Relaxed structures from a DFT study of F on O's site in a stack of monoclinic HfO2(001) between TaC(001) electrodes

They can include metastable forms and reference structures, such as a clean host or a free molecule. Learned potentials proposed many of the starting structures, and made any amorphous part.

A periodic cell (C65FHf60O119Ta65), relaxed in r2SCAN:
310
Lattice="11.465 0 0 0.1213 11.555 0 0.0955 0.932 28.1631" pbc="T T T"
Ta 11.379 0.473 0.035
C 10.892 2.712 0.033
C 3.85 3.549 0.009
C 8.324 4.498 0.002
C 1.229 5.365 0.004
Ta 3.389 5.72 0.046
Ta 5.188 8.57 0.037
Ta 9.773 9.385 0.014
C 9.167 0.057 0.071
Ta 4.245 1.33 0.075
Ta 8.8 2.33 0.089
Ta 1.611 3.153 0.089
Ta 6.095 3.938 0.086
Ta 7.956 6.651 0.057
Ta 0.869 7.573 0.069
C 4.872 10.703 0.085
Ta 7.115 11.211 0.095
Ta 10.52 4.977 0.206
Ta 5.635 6.241 2.141
C 11.361 0.48 2.232
Ta 2.086 0.913 2.21
C 4.306 1.356 2.23
Ta 6.543 1.82 2.203
C 1.671 3.136 2.243
Ta 3.892 3.575 2.24
C 3.472 5.804 2.215
C 7.877 6.707 2.213
C 0.851 7.59 2.229
Ta 3.051 8.03 2.224
C 5.273 8.481 2.207
Ta 7.505 8.911 2.165
C 9.693 9.376 2.217
Ta 0.428 9.837 2.236
C 2.643 10.25 2.209
C 7.07 11.14 2.241
C 8.731 2.262 2.26
Ta 10.917 2.651 2.261
C 6.084 4.029 2.25
Ta 8.252 4.508 2.271
C 10.514 4.934 2.251
Ta 1.317 5.368 2.264
Ta 10.105 7.207 2.252
Ta 4.838 10.693 2.262
Ta 9.306 11.561 2.255
C 2.104 0.918 4.449
Ta 4.321 1.355 4.442
Ta 1.656 3.139 4.45
Ta 6.098 4.047 4.448
C 8.305 4.482 4.448
Ta 3.488 5.817 4.432
C 5.677 6.253 4.435
Ta 7.869 6.708 4.44
C 3.058 8.021 4.426
Ta 5.276 8.468 4.444
C 0.439 9.812 4.439
Ta 7.063 11.133 4.444
Ta 11.373 0.485 4.466
C 6.516 1.808 4.451
Ta 8.716 2.259 4.48
C 10.938 2.7 4.496
C 3.884 3.581 4.451
Ta 10.514 4.931 4.455
C 1.257 5.362 4.47
C 10.098 7.148 4.475
Ta 0.849 7.579 4.475
C 7.482 8.921 4.452
Ta 9.688 9.361 4.465
Ta 2.637 10.24 4.471
C 4.851 10.691 4.455
C 9.273 11.596 4.462
C 6.084 4.024 6.646
Ta 8.34 4.503 6.623
Ta 3.079 7.977 6.624
Ta 0.392 9.815 6.641
Ta 4.903 10.68 6.644
C 11.372 0.472 6.69
Ta 2.135 0.961 6.691
C 4.303 1.358 6.658
Ta 6.484 1.756 6.693
C 8.734 2.259 6.676
C 1.675 3.14 6.694
Ta 3.815 3.598 6.657
C 10.518 4.93 6.686
Ta 1.252 5.329 6.688
C 3.465 5.799 6.685
Ta 5.695 6.272 6.729
C 7.884 6.704 6.662
Ta 10.047 7.154 6.726
C 0.835 7.58 6.679
C 5.273 8.479 6.669
C 9.685 9.37 6.67
C 2.648 10.241 6.67
C 7.075 11.136 6.655
Ta 9.268 11.569 6.67
Ta 10.978 2.701 6.764
Ta 7.492 8.942 6.755
Ta 6.057 3.978 8.703
Ta 2.644 10.166 8.727
Ta 11.433 0.432 8.836
Ta 4.282 1.308 8.829
Ta 8.709 2.295 8.761
C 8.293 4.454 8.837
Ta 7.855 6.53 8.838
Ta 0.872 7.594 8.826
C 3.047 7.99 8.847
Ta 5.233 8.499 8.83
Ta 9.75 9.461 8.834
Ta 7.085 11.288 8.829
Ta 1.699 3.168 8.882
C 3.867 3.573 8.887
Ta 10.5 4.946 8.856
Ta 3.439 5.823 8.886
C 0.462 9.806 8.871
C 4.847 10.666 8.909
C 9.308 11.629 8.915
C 2.161 0.923 8.956
C 6.504 1.872 8.982
C 1.254 5.364 8.971
C 5.666 6.209 8.993
C 10.007 7.126 9.018
C 7.503 8.99 8.989
C 10.896 2.691 9.121
O 0.255 7.712 10.901
O 4.421 1.416 10.961
F 8.463 2.488 11.033
O 7.819 6.365 10.953
O 5.696 8.295 10.973
O 9.64 9.671 11.017
O 0.89 11.695 10.989
O 3.738 5.639 11.065
O 7.095 11.407 11.066
O 1.377 2.968 11.214
O 10.39 4.986 11.233
Hf 5.801 5.973 11.206
Hf 7.532 9.45 11.179
Hf 6.348 1.834 11.259
Hf 10.682 2.988 11.311
O 2.952 8.712 11.277
Hf 9.785 6.95 11.386
Hf 2.534 1.009 11.643
Hf 10.908 10.872 12.013
O 5.876 3.804 12.163
Hf 2.587 4.42 12.205
Hf 1.523 7.967 12.318
O 10.241 1.219 12.357
Hf 4.502 9.078 12.421
O 8.396 8.201 12.534
O 3.569 10.913 12.563
O 1.574 6.03 12.725
O 3.213 2.54 13.049
O 5.412 7.183 13.232
O 0.766 9.669 13.173
O 6.384 9.785 13.285
O 1.508 0.677 13.496
O 6.075 1.415 13.473
O 9.185 3.157 13.507
O 10.965 7.336 13.47
O 3.908 4.918 13.737
O 1.021 3.905 13.79
O 8.145 6.094 13.932
O 3.202 8.495 13.896
O 10.126 10.809 13.916
Hf 5.073 3.223 13.982
Hf 7.295 7.863 14.205
Hf 9.537 1.312 14.336
Hf 2.46 10.58 14.372
Hf 0.376 5.754 14.473
Hf 6.284 11.322 14.728
Hf 1.753 2.29 14.751
Hf 10.819 9.068 14.818
Hf 8.464 4.427 14.856
Hf 4.099 6.673 14.854
O 4.301 11.071 15.123
O 11.197 1.829 15.203
O 6.478 4.037 15.187
O 8.874 8.657 15.225
O 2.028 6.417 15.283
O 8.179 11.772 15.505
O 3.64 2.534 15.672
O 10.437 4.788 15.693
O 5.979 7.064 15.803
O 1.28 9.449 15.754
O 6.607 9.608 16.027
O 2.084 11.912 16.036
O 8.893 2.585 16.079
O 11.236 7.252 16.116
O 4.302 5.152 16.317
O 5.822 0.96 16.47
O 1.317 3.33 16.562
O 3.643 7.926 16.551
O 10.484 10.153 16.598
O 8.193 5.464 16.724
Hf 3.845 0.622 16.964
Hf 10.769 2.924 16.997
Hf 1.663 7.553 17.043
Hf 8.48 9.797 16.965
Hf 6.18 5.22 17.102
Hf 7.543 1.598 17.334
Hf 3.06 3.953 17.413
Hf 9.916 6.241 17.436
Hf 5.372 8.544 17.395
Hf 0.785 10.851 17.402
O 11.21 1.098 17.765
O 6.655 3.386 17.843
O 8.951 8.013 17.813
O 4.445 10.368 17.785
O 2.13 5.777 17.883
O 3.897 2.229 18.333
O 8.571 11.487 18.259
O 10.831 4.558 18.363
O 6.256 6.853 18.447
O 1.7 9.175 18.395
O 2.471 11.725 18.603
O 9.281 2.498 18.65
O 0.145 7.123 18.743
O 7.045 9.418 18.654
O 4.768 4.758 18.845
O 6.5 1.261 19.185
O 1.969 3.63 19.229
O 4.292 8.217 19.222
O 8.909 5.942 19.343
O 11.243 10.552 19.253
Hf 10.127 0.775 19.578
Hf 3.364 10.034 19.599
Hf 5.645 3.063 19.686
Hf 1.08 5.439 19.662
Hf 7.932 7.735 19.673
Hf 2.39 1.788 19.963
Hf 9.364 4.104 20.025
Hf 7.104 11.036 20.017
Hf 4.816 6.463 20.115
Hf 0.184 8.748 20.101
O 0.382 1.501 20.376
O 9.644 8.538 20.39
O 5.104 10.72 20.423
O 7.379 3.687 20.548
O 2.823 6.065 20.528
O 4.265 2.087 20.924
O 8.972 11.299 20.902
O 11.237 4.385 20.98
O 6.702 6.678 21.09
O 2.09 9.028 21.05
O 9.59 2.208 21.246
O 2.794 11.491 21.186
O 7.35 9.187 21.284
O 0.569 6.834 21.38
O 5.174 4.483 21.555
O 2.014 2.808 21.824
O 4.411 7.602 21.837
O 6.73 12.191 21.876
O 9.039 4.945 21.979
O 11.258 9.738 21.985
Hf 11.473 2.484 22.246
Hf 4.715 11.809 22.182
Hf 2.461 7.185 22.308
Hf 9.207 9.499 22.27
Hf 7.085 4.752 22.382
Hf 8.309 1.435 22.625
Hf 3.674 3.48 22.613
Hf 10.803 5.722 22.704
Hf 1.558 10.535 22.662
O 9.649 7.476 22.8
Hf 6.151 8.15 22.763
O 3.124 5.426 23.142
O 0.608 12.293 23.092
O 5.3 10.088 23.176
O 4.542 1.869 23.511
O 7.254 3.042 23.508
O 9.157 11.296 23.474
O 0.228 4.045 23.569
O 6.941 6.347 23.721
O 2.429 8.839 23.723
O 3.242 11.419 23.691
O 9.947 2.154 23.857
O 7.847 9.006 23.892
O 1.037 6.667 24.053
O 4.968 7.92 24.422
O 2.779 3.327 24.526
O 9.823 5.394 24.619
Hf 8.807 7.127 24.642
O 0.596 10.343 24.596
Hf 4.069 9.771 24.792
Hf 10.706 11.812 24.81
Hf 2.257 5.236 25.024
Hf 3.261 1.456 25.162
Hf 0.696 8.441 25.154
O 10.312 8.168 25.291
Hf 10.624 3.551 25.406
Hf 6.778 2.717 25.902
Hf 5.68 6.682 25.882
Hf 7.619 10.155 25.869
O 7.244 12.162 25.928
O 11.371 1.656 26
O 6.196 4.756 25.996
O 3.598 6.336 26
O 4.769 2.14 26.127
O 8.763 3.159 26.129
O 0.922 4.346 26.136
O 7.565 7.737 26.11
O 5.585 9.791 26.081
O 9.627 10.643 26.063
O 3.119 11.178 26.081
C 2.209 1.864 28.019
C 6.646 2.729 28.129
C 5.729 7.131 28.067
C 3.169 8.96 28.079
C 7.596 9.902 28.078
C 0.548 10.756 28.098
Ta 2.721 11.186 28.148
C 10.192 8.081 28.158

A periodic cell (C65Hf60O120Ta65), relaxed in r2SCAN:
310
Lattice="11.465 0 0 0.1213 11.555 0 0.0955 0.932 28.1631" pbc="T T T"
Ta 11.373 0.475 0.029
C 10.887 2.715 0.026
C 3.847 3.55 -0.001
C 1.226 5.368 0.001
Ta 3.388 5.724 0.039
Ta 5.185 8.575 0.031
Ta 9.771 9.384 0.008
C 9.165 0.06 0.064
Ta 4.245 1.333 0.069
Ta 8.796 2.334 0.083
Ta 1.608 3.152 0.082
Ta 6.092 3.935 0.076
Ta 7.952 6.652 0.054
Ta 0.865 7.577 0.067
C 4.868 10.703 0.082
Ta 7.118 11.217 0.087
Ta 10.518 4.981 0.201
Ta 5.635 6.242 2.141
C 11.358 0.483 2.228
Ta 2.083 0.917 2.209
C 4.304 1.359 2.217
Ta 6.541 1.824 2.196
C 8.73 2.264 2.249
C 1.667 3.139 2.233
Ta 3.886 3.579 2.23
C 6.081 4.032 2.232
C 10.512 4.936 2.248
C 3.468 5.808 2.208
C 7.875 6.71 2.206
Ta 10.101 7.211 2.249
C 0.849 7.593 2.227
Ta 3.049 8.032 2.216
C 5.272 8.483 2.197
Ta 7.503 8.913 2.162
C 9.691 9.379 2.211
Ta 0.423 9.844 2.233
C 2.641 10.252 2.204
C 7.069 11.144 2.231
Ta 9.303 11.561 2.248
Ta 10.918 2.649 2.253
Ta 8.253 4.513 2.263
Ta 1.312 5.366 2.26
Ta 4.838 10.696 2.259
C 2.1 0.923 4.441
Ta 4.315 1.354 4.427
C 6.514 1.811 4.436
Ta 1.651 3.15 4.444
C 3.88 3.584 4.437
Ta 6.097 4.047 4.423
C 8.305 4.486 4.441
Ta 3.481 5.826 4.423
C 5.675 6.257 4.42
Ta 7.874 6.713 4.425
C 3.054 8.027 4.42
Ta 5.278 8.478 4.436
C 7.481 8.923 4.441
C 0.436 9.815 4.437
C 4.847 10.694 4.442
Ta 7.058 11.139 4.439
Ta 11.373 0.492 4.461
Ta 8.718 2.262 4.462
C 10.934 2.705 4.489
Ta 10.511 4.931 4.457
C 1.254 5.366 4.466
C 10.096 7.151 4.472
Ta 0.841 7.579 4.473
Ta 9.683 9.364 4.463
Ta 2.638 10.235 4.466
C 9.272 11.599 4.455
C 4.301 1.361 6.649
Ta 3.834 3.605 6.636
C 6.084 4.032 6.611
Ta 8.319 4.488 6.618
Ta 3.076 7.978 6.619
Ta 0.39 9.817 6.639
Ta 4.891 10.687 6.621
C 7.072 11.142 6.643
C 11.368 0.482 6.692
Ta 2.113 0.972 6.67
Ta 6.502 1.768 6.665
C 8.729 2.262 6.664
C 1.669 3.145 6.694
C 10.516 4.933 6.696
Ta 1.264 5.334 6.682
C 3.467 5.803 6.678
Ta 5.689 6.262 6.701
C 7.881 6.704 6.66
Ta 10.051 7.158 6.719
C 0.832 7.584 6.678
C 5.274 8.478 6.666
Ta 7.492 8.954 6.736
C 9.684 9.377 6.667
C 2.641 10.245 6.662
Ta 9.275 11.586 6.663
Ta 10.953 2.708 6.764
Ta 6.061 3.963 8.694
Ta 2.641 10.157 8.717
Ta 4.254 1.299 8.824
Ta 8.724 2.269 8.802
C 3.869 3.572 8.846
C 8.292 4.474 8.814
Ta 7.85 6.561 8.845
Ta 0.863 7.58 8.832
C 3.049 7.993 8.845
Ta 5.24 8.518 8.835
Ta 9.75 9.486 8.829
Ta 7.06 11.275 8.813
Ta 11.436 0.485 8.852
C 2.159 0.919 8.92
C 6.485 1.859 8.932
Ta 1.706 3.197 8.907
Ta 10.494 4.922 8.861
Ta 3.461 5.838 8.88
C 5.669 6.223 8.948
C 0.459 9.814 8.861
C 4.84 10.679 8.883
C 9.296 11.629 8.907
C 1.256 5.369 8.969
C 10.012 7.131 9.004
C 7.508 8.99 8.965
C 10.897 2.702 9.158
O 4.406 1.434 10.925
O 7.785 6.41 10.936
O 0.257 7.722 10.899
O 5.682 8.458 10.936
O 8.356 2.493 10.959
O 9.656 9.653 11.012
O 7.075 11.403 11.028
O 0.892 11.703 10.978
O 1.711 2.962 11.093
O 3.798 5.6 11.059
Hf 6.389 1.863 11.24
Hf 5.87 5.609 11.164
Hf 7.509 9.455 11.191
O 10.301 5.054 11.305
O 2.948 8.728 11.273
Hf 9.778 7.009 11.393
Hf 10.14 3.023 11.451
Hf 2.533 1.057 11.632
Hf 10.931 10.856 12.011
O 5.909 3.776 12.238
Hf 2.628 4.399 12.23
Hf 1.54 7.964 12.322
O 10.235 1.184 12.4
Hf 4.505 9.083 12.428
O 8.399 8.216 12.553
O 3.593 10.918 12.593
O 1.594 6.023 12.712
O 3.244 2.517 13.121
O 0.763 9.664 13.172
O 5.398 7.298 13.319
O 6.42 9.816 13.28
O 1.502 0.675 13.491
O 6.098 1.414 13.494
O 9.225 3.178 13.473
O 10.972 7.332 13.474
O 1.049 3.89 13.78
O 3.977 4.919 13.753
O 8.093 6.08 13.928
O 3.15 8.494 13.895
O 10.132 10.794 13.931
Hf 5.064 3.183 14.069
Hf 7.272 7.878 14.211
Hf 9.544 1.268 14.361
Hf 2.468 10.576 14.358
Hf 0.393 5.739 14.453
Hf 6.283 11.318 14.726
Hf 1.76 2.273 14.756
Hf 10.823 9.053 14.825
Hf 8.464 4.443 14.87
Hf 4.106 6.686 14.862
O 4.308 11.065 15.143
O 11.197 1.813 15.208
O 6.5 4.01 15.23
O 8.881 8.643 15.239
O 2.032 6.399 15.288
O 8.185 11.747 15.525
O 3.648 2.533 15.706
O 10.443 4.781 15.679
O 5.992 7.042 15.845
O 1.278 9.446 15.762
O 6.607 9.587 16.023
O 2.091 11.91 16.041
O 8.895 2.574 16.06
O 11.243 7.243 16.121
O 4.309 5.139 16.332
O 5.826 0.969 16.475
O 1.317 3.325 16.566
O 3.647 7.928 16.557
O 10.485 10.15 16.608
O 8.207 5.458 16.724
Hf 3.851 0.61 16.976
Hf 10.773 2.921 16.995
Hf 1.667 7.549 17.041
Hf 8.482 9.792 16.963
Hf 6.182 5.218 17.117
Hf 7.546 1.596 17.341
Hf 3.06 3.949 17.424
Hf 9.927 6.243 17.439
Hf 5.38 8.532 17.405
Hf 0.79 10.845 17.401
O 11.212 1.095 17.767
O 8.956 8.007 17.825
O 4.455 10.361 17.798
O 6.671 3.385 17.867
O 2.133 5.776 17.892
O 3.899 2.224 18.348
O 8.572 11.485 18.268
O 10.834 4.556 18.363
O 1.703 9.169 18.401
O 6.263 6.845 18.471
O 9.284 2.496 18.647
O 2.475 11.717 18.61
O 0.145 7.12 18.749
O 7.048 9.413 18.659
O 4.771 4.752 18.859
O 6.499 1.254 19.19
O 1.968 3.627 19.237
O 4.293 8.208 19.231
O 8.911 5.936 19.35
O 11.248 10.55 19.259
Hf 10.13 0.77 19.578
Hf 3.368 10.027 19.605
Hf 5.649 3.057 19.696
Hf 1.082 5.437 19.666
Hf 7.937 7.73 19.68
Hf 2.393 1.784 19.968
Hf 9.365 4.099 20.028
Hf 7.108 11.031 20.02
Hf 4.82 6.457 20.128
Hf 0.187 8.747 20.103
O 0.384 1.498 20.38
O 9.648 8.537 20.396
O 5.108 10.715 20.432
O 2.825 6.061 20.538
O 7.382 3.677 20.565
O 4.267 2.085 20.934
O 8.975 11.297 20.908
O 11.237 4.383 20.983
O 6.708 6.674 21.107
O 2.091 9.025 21.057
O 9.593 2.204 21.247
O 2.797 11.488 21.191
O 7.352 9.184 21.288
O 0.57 6.832 21.386
O 5.177 4.482 21.566
O 2.015 2.805 21.83
O 4.413 7.602 21.845
O 6.732 12.191 21.881
O 9.041 4.941 21.987
O 11.261 9.736 21.991
Hf 11.474 2.483 22.247
Hf 4.718 11.809 22.186
Hf 2.462 7.184 22.313
Hf 9.211 9.498 22.272
Hf 7.088 4.752 22.391
Hf 8.311 1.433 22.627
Hf 3.674 3.479 22.619
Hf 10.805 5.721 22.708
Hf 1.56 10.534 22.666
O 9.648 7.473 22.804
Hf 6.154 8.15 22.767
O 3.126 5.425 23.148
O 0.608 12.291 23.096
O 5.303 10.089 23.181
O 4.544 1.869 23.518
O 7.253 3.039 23.522
O 9.158 11.296 23.477
O 0.229 4.045 23.573
O 6.941 6.347 23.733
O 2.43 8.839 23.728
O 3.243 11.42 23.694
O 9.949 2.154 23.858
O 7.85 9.006 23.895
O 1.038 6.667 24.058
O 4.968 7.921 24.424
O 2.78 3.327 24.531
O 9.826 5.394 24.625
Hf 8.811 7.127 24.648
O 0.598 10.344 24.601
Hf 4.069 9.772 24.794
Hf 10.709 11.812 24.811
Hf 2.259 5.237 25.027
Hf 3.259 1.456 25.165
Hf 0.7 8.442 25.159
O 10.315 8.171 25.293
Hf 10.625 3.551 25.408
Hf 6.779 2.716 25.883
Hf 5.682 6.68 25.875
Hf 7.62 10.157 25.861
O 7.245 12.163 25.917
O 11.373 1.655 26
O 6.189 4.753 25.986
O 3.6 6.343 25.998
O 4.771 2.137 26.126
O 8.761 3.159 26.124
O 0.924 4.346 26.137
O 7.564 7.741 26.11
O 5.587 9.794 26.081
O 9.627 10.641 26.062
O 3.116 11.177 26.081
C 2.208 1.865 28.014
C 6.644 2.73 28.119
C 5.726 7.132 28.061
C 3.167 8.963 28.075
C 7.595 9.907 28.074
C 0.546 10.758 28.095
Ta 2.717 11.188 28.142
C 8.417 5.433 28.155
C 10.191 8.083 28.155
